Relaxed structures from a DFT study of the reaction SiH3CH3(g) → SiH2CH3* + H* (dissociative adsorption) at the two atoms of one dimer (bare Ge and bare Ge) on clean Ge(001)-2×1

They can include metastable forms and reference structures, such as a clean host or a free molecule. Learned potentials proposed many of the starting structures, and made any amorphous part.

A slab (CGe112H38Si), relaxed in r2SCAN+rVV10 with the first 64 atoms held:
152
Lattice="16.001 0 0 0 16.001 0 0 0 27.5" pbc="T T F"
H 2 0.829 6
H 6 0.829 6
H 10.001 0.829 6
H 14.001 0.829 6
H 2 3.171 6
H 6 3.171 6
H 10.001 3.171 6
H 14.001 3.171 6
H 2 4.829 6
H 6 4.829 6
H 10.001 4.829 6
H 14.001 4.829 6
H 2 7.171 6
H 6 7.171 6
H 10.001 7.171 6
H 14.001 7.171 6
H 2 8.83 6
H 6 8.83 6
H 10.001 8.83 6
H 14.001 8.83 6
H 2 11.172 6
H 6 11.172 6
H 10.001 11.172 6
H 14.001 11.172 6
H 2 12.83 6
H 6 12.83 6
H 10.001 12.83 6
H 14.001 12.83 6
H 2 15.172 6
H 6 15.172 6
H 10.001 15.172 6
H 14.001 15.172 6
Ge 2 2 7
Ge 6 2 7
Ge 10.001 2 7
Ge 14.001 2 7
Ge 2 6 7
Ge 6 6 7
Ge 10.001 6 7
Ge 14.001 6 7
Ge 2 10.001 7
Ge 6 10.001 7
Ge 10.001 10.001 7
Ge 14.001 10.001 7
Ge 2 14.001 7
Ge 6 14.001 7
Ge 10.001 14.001 7
Ge 14.001 14.001 7
Ge 0 2 8.414
Ge 4 2 8.414
Ge 8.001 2 8.414
Ge 12.001 2 8.414
Ge 0 6 8.414
Ge 4 6 8.414
Ge 8.001 6 8.414
Ge 12.001 6 8.414
Ge 0 10.001 8.414
Ge 4 10.001 8.414
Ge 8.001 10.001 8.414
Ge 12.001 10.001 8.414
Ge 0 14.001 8.414
Ge 4 14.001 8.414
Ge 8.001 14.001 8.414
Ge 12.001 14.001 8.414
Ge 4.065 0 9.824
Ge 7.989 0 9.825
Ge 12.063 0 9.823
Ge 15.988 0.001 9.825
Ge 4.014 4.001 9.827
Ge 7.94 4.001 9.827
Ge 12.014 3.996 9.818
Ge 15.938 4 9.824
Ge 4.063 8.001 9.825
Ge 7.986 8.001 9.824
Ge 12.061 8 9.82
Ge 15.986 8.001 9.825
Ge 4.015 12 9.827
Ge 7.94 12 9.827
Ge 12.017 12.004 9.818
Ge 15.939 12.001 9.825
Ge 2.033 0 11.144
Ge 10.033 0.001 11.147
Ge 1.967 4.002 11.147
Ge 9.977 3.994 11.142
Ge 2.031 8.002 11.145
Ge 10.031 8 11.14
Ge 1.969 11.998 11.149
Ge 9.979 12.003 11.141
Ge 6.032 0.001 11.331
Ge 14.03 0.001 11.329
Ge 5.971 4.004 11.335
Ge 13.966 3.998 11.323
Ge 6.029 8.001 11.331
Ge 14.026 8 11.325
Ge 5.972 11.996 11.336
Ge 13.968 12.004 11.324
Ge 1.998 2 12.536
Ge 10 1.998 12.539
Ge 1.992 6.004 12.537
Ge 10 5.991 12.515
Ge 1.997 9.997 12.544
Ge 10 10.007 12.518
Ge 2 14.001 12.533
Ge 10.002 14.001 12.532
Ge 6.001 2.002 12.793
Ge 13.995 2.001 12.788
Ge 6.001 6.006 12.799
Ge 13.979 5.996 12.78
Ge 6.001 9.995 12.801
Ge 13.982 10.005 12.778
Ge 6.001 14 12.792
Ge 13.997 14.002 12.789
Ge 3.913 1.869 14.13
Ge 11.911 1.876 14.134
Ge 0.081 2.126 14.126
Ge 8.085 2.137 14.136
Ge 0.061 5.859 14.114
Ge 8.117 5.877 14.089
Ge 3.904 6.127 14.135
Ge 11.898 6.141 14.123
Ge 3.909 9.867 14.145
Ge 11.902 9.863 14.122
Ge 0.062 10.138 14.117
Ge 8.118 10.131 14.094
Ge 0.085 13.872 14.125
Ge 8.091 13.876 14.126
Ge 3.913 14.129 14.13
Ge 11.912 14.136 14.129
Ge 0.983 -0.001 14.916
Ge 8.988 0.007 14.919
Ge 3.008 3.996 14.917
Ge 11.005 4.008 14.906
Ge 0.921 7.997 14.896
Ge 3.011 12.001 14.918
Ge 11.017 12.001 14.9
Ge 8.964 8.003 15.019
Ge 3.374 -0.001 15.742
Ge 11.379 0.003 15.743
Ge 0.613 3.999 15.737
Ge 8.62 4.023 15.729
Ge 3.297 7.991 15.733
H 6.059 7.976 15.691
Ge 0.618 11.999 15.735
Ge 8.635 11.995 15.718
Ge 11.419 8.003 15.778
H 8.21 7.986 16.779
Si 6.674 7.979 17.033
H 6.535 10.391 17.482
H 6.451 6.684 17.717
C 6.288 9.486 18.04
H 5.221 9.498 18.274
H 6.85 9.493 18.975

A slab (CGe112H38Si), relaxed in r2SCAN+rVV10 with the first 64 atoms held:
152
Lattice="16.001 0 0 0 16.001 0 0 0 27.5" pbc="T T F"
H 2 0.829 6
H 6 0.829 6
H 10.001 0.829 6
H 14.001 0.829 6
H 2 3.171 6
H 6 3.171 6
H 10.001 3.171 6
H 14.001 3.171 6
H 2 4.829 6
H 6 4.829 6
H 10.001 4.829 6
H 14.001 4.829 6
H 2 7.171 6
H 6 7.171 6
H 10.001 7.171 6
H 14.001 7.171 6
H 2 8.83 6
H 6 8.83 6
H 10.001 8.83 6
H 14.001 8.83 6
H 2 11.172 6
H 6 11.172 6
H 10.001 11.172 6
H 14.001 11.172 6
H 2 12.83 6
H 6 12.83 6
H 10.001 12.83 6
H 14.001 12.83 6
H 2 15.172 6
H 6 15.172 6
H 10.001 15.172 6
H 14.001 15.172 6
Ge 2 2 7
Ge 6 2 7
Ge 10.001 2 7
Ge 14.001 2 7
Ge 2 6 7
Ge 6 6 7
Ge 10.001 6 7
Ge 14.001 6 7
Ge 2 10.001 7
Ge 6 10.001 7
Ge 10.001 10.001 7
Ge 14.001 10.001 7
Ge 2 14.001 7
Ge 6 14.001 7
Ge 10.001 14.001 7
Ge 14.001 14.001 7
Ge 0 2 8.414
Ge 4 2 8.414
Ge 8.001 2 8.414
Ge 12.001 2 8.414
Ge 0 6 8.414
Ge 4 6 8.414
Ge 8.001 6 8.414
Ge 12.001 6 8.414
Ge 0 10.001 8.414
Ge 4 10.001 8.414
Ge 8.001 10.001 8.414
Ge 12.001 10.001 8.414
Ge 0 14.001 8.414
Ge 4 14.001 8.414
Ge 8.001 14.001 8.414
Ge 12.001 14.001 8.414
Ge 4.065 0 9.823
Ge 7.989 0 9.824
Ge 12.065 -0.001 9.822
Ge 15.987 0 9.825
Ge 4.014 4 9.825
Ge 7.94 4.001 9.825
Ge 12.014 3.998 9.822
Ge 15.936 4.001 9.824
Ge 4.064 8 9.824
Ge 7.989 8 9.824
Ge 12.06 8 9.823
Ge 15.985 8 9.825
Ge 4.013 12.001 9.824
Ge 7.94 12.001 9.824
Ge 12.014 12.003 9.821
Ge 15.935 12.001 9.823
Ge 2.033 0.001 11.143
Ge 1.967 4 11.144
Ge 9.975 4 11.145
Ge 2.032 8.001 11.143
Ge 10.032 7.998 11.147
Ge 1.965 12.001 11.141
Ge 9.974 11.999 11.143
Ge 10.034 15.998 11.143
Ge 6.031 -0.001 11.329
Ge 14.03 0 11.33
Ge 5.971 4.003 11.33
Ge 13.968 4.002 11.329
Ge 6.031 8 11.329
Ge 14.027 8.001 11.328
Ge 5.97 12.001 11.328
Ge 13.967 12.002 11.328
Ge 1.999 2 12.534
Ge 10.004 1.996 12.53
Ge 1.995 6.001 12.534
Ge 9.991 5.994 12.532
Ge 1.993 10.001 12.532
Ge 9.992 10.004 12.528
Ge 1.998 14.001 12.531
Ge 9.999 13.999 12.534
Ge 5.998 2 12.787
Ge 13.997 2.001 12.788
Ge 6.002 6.002 12.796
Ge 13.984 6.002 12.791
Ge 5.999 10.001 12.787
Ge 13.984 10.002 12.787
Ge 6.001 14 12.791
Ge 13.995 14.001 12.791
Ge 3.913 1.876 14.128
Ge 11.913 1.87 14.129
Ge 0.083 2.129 14.126
Ge 8.088 2.121 14.118
Ge 0.076 5.869 14.123
Ge 8.101 5.868 14.114
Ge 3.911 6.135 14.129
Ge 11.898 6.146 14.133
Ge 3.91 9.882 14.121
Ge 11.899 9.864 14.128
Ge 0.073 10.134 14.121
Ge 8.098 10.135 14.1
Ge 0.083 13.872 14.125
Ge 8.086 13.865 14.13
Ge 3.912 14.136 14.126
Ge 11.909 14.13 14.132
Ge 0.983 0 14.913
Ge 3.011 4.006 14.914
Ge 11.015 4.004 14.901
Ge 0.964 8.003 14.906
Ge 3.009 12.008 14.912
Ge 11.005 11.998 14.906
Ge 8.987 15.996 14.915
Ge 8.928 8.007 15.02
Ge 3.374 0.004 15.739
Ge 11.377 0.001 15.743
Ge 0.62 4.001 15.738
Ge 8.631 3.988 15.721
Ge 3.352 8.013 15.724
Ge 0.618 12.001 15.738
Ge 8.618 11.986 15.732
Ge 11.384 8.009 15.774
H 8.009 8.18 16.704
H 6.253 5.757 17
C 6.287 6.386 17.891
H 5.434 7.067 17.866
H 9.087 6.456 18.008
Si 7.887 7.317 17.975
H 6.19 5.737 18.764
H 7.939 8.321 19.064

A slab (CGe112H38Si), relaxed in r2SCAN+rVV10 with the first 64 atoms held:
152
Lattice="16.001 0 0 0 16.001 0 0 0 27.5" pbc="T T F"
H 2 0.829 6
H 6 0.829 6
H 10.001 0.829 6
H 14.001 0.829 6
H 2 3.171 6
H 6 3.171 6
H 10.001 3.171 6
H 14.001 3.171 6
H 2 4.829 6
H 6 4.829 6
H 10.001 4.829 6
H 14.001 4.829 6
H 2 7.171 6
H 6 7.171 6
H 10.001 7.171 6
H 14.001 7.171 6
H 2 8.83 6
H 6 8.83 6
H 10.001 8.83 6
H 14.001 8.83 6
H 2 11.172 6
H 6 11.172 6
H 10.001 11.172 6
H 14.001 11.172 6
H 2 12.83 6
H 6 12.83 6
H 10.001 12.83 6
H 14.001 12.83 6
H 2 15.172 6
H 6 15.172 6
H 10.001 15.172 6
H 14.001 15.172 6
Ge 2 2 7
Ge 6 2 7
Ge 10.001 2 7
Ge 14.001 2 7
Ge 2 6 7
Ge 6 6 7
Ge 10.001 6 7
Ge 14.001 6 7
Ge 2 10.001 7
Ge 6 10.001 7
Ge 10.001 10.001 7
Ge 14.001 10.001 7
Ge 2 14.001 7
Ge 6 14.001 7
Ge 10.001 14.001 7
Ge 14.001 14.001 7
Ge 0 2 8.414
Ge 4 2 8.414
Ge 8.001 2 8.414
Ge 12.001 2 8.414
Ge 0 6 8.414
Ge 4 6 8.414
Ge 8.001 6 8.414
Ge 12.001 6 8.414
Ge 0 10.001 8.414
Ge 4 10.001 8.414
Ge 8.001 10.001 8.414
Ge 12.001 10.001 8.414
Ge 0 14.001 8.414
Ge 4 14.001 8.414
Ge 8.001 14.001 8.414
Ge 12.001 14.001 8.414
Ge 4.065 -0.001 9.823
Ge 7.989 0 9.824
Ge 12.064 -0.001 9.822
Ge 15.987 0 9.825
Ge 4.014 4 9.825
Ge 7.94 4.001 9.826
Ge 12.014 3.999 9.822
Ge 15.936 4.001 9.824
Ge 4.064 8 9.824
Ge 7.989 8 9.825
Ge 12.06 8 9.823
Ge 15.986 8 9.825
Ge 4.013 12.001 9.825
Ge 7.94 12.001 9.824
Ge 12.014 12.003 9.821
Ge 15.935 12.001 9.823
Ge 2.033 -0.001 11.143
Ge 10.034 -0.001 11.144
Ge 1.967 4.001 11.143
Ge 9.974 4.001 11.146
Ge 2.032 8.001 11.143
Ge 10.031 7.999 11.148
Ge 1.966 12.001 11.142
Ge 9.974 12.001 11.143
Ge 6.032 -0.001 11.329
Ge 14.03 0 11.329
Ge 5.972 4.002 11.331
Ge 13.968 4.002 11.329
Ge 6.031 8 11.33
Ge 14.027 8.001 11.328
Ge 5.97 12 11.329
Ge 13.968 12.002 11.327
Ge 1.997 2 12.531
Ge 10.004 1.998 12.532
Ge 1.996 6.002 12.534
Ge 9.989 5.995 12.534
Ge 1.994 10.001 12.532
Ge 9.993 10.006 12.526
Ge 1.999 14 12.532
Ge 10.001 14.002 12.534
Ge 6 2 12.788
Ge 13.996 2.001 12.787
Ge 6.002 6.001 12.797
Ge 13.986 6.002 12.79
Ge 6 10 12.789
Ge 13.986 10.002 12.785
Ge 6.001 14 12.792
Ge 13.996 14.001 12.791
Ge 3.912 1.873 14.124
Ge 11.913 1.871 14.13
Ge 0.082 2.128 14.124
Ge 8.088 2.121 14.122
Ge 0.076 5.868 14.122
Ge 8.1 5.867 14.118
Ge 3.912 6.133 14.132
Ge 11.899 6.145 14.131
Ge 3.91 9.878 14.122
Ge 11.902 9.864 14.125
Ge 0.074 10.135 14.121
Ge 8.1 10.134 14.1
Ge 0.084 13.871 14.125
Ge 8.087 13.865 14.131
Ge 3.913 14.133 14.127
Ge 11.91 14.13 14.132
Ge 0.983 0 14.912
Ge 3.01 4.002 14.911
Ge 11.015 4.004 14.903
Ge 0.966 8.002 14.906
Ge 3.009 12.005 14.913
Ge 11.007 11.997 14.904
Ge 8.988 15.995 14.916
Ge 8.934 8.007 15.021
Ge 3.374 0.004 15.738
Ge 11.379 0 15.743
Ge 0.619 4 15.736
Ge 8.631 3.988 15.726
Ge 3.354 8.011 15.728
Ge 0.617 12 15.739
Ge 8.621 11.986 15.731
Ge 11.389 8.009 15.769
H 8.05 8.196 16.713
H 6.273 5.783 17.029
C 6.304 6.433 17.905
H 5.465 7.128 17.851
H 9.107 6.459 18.02
Si 7.919 7.339 17.988
H 6.182 5.808 18.793
H 7.988 8.345 19.073
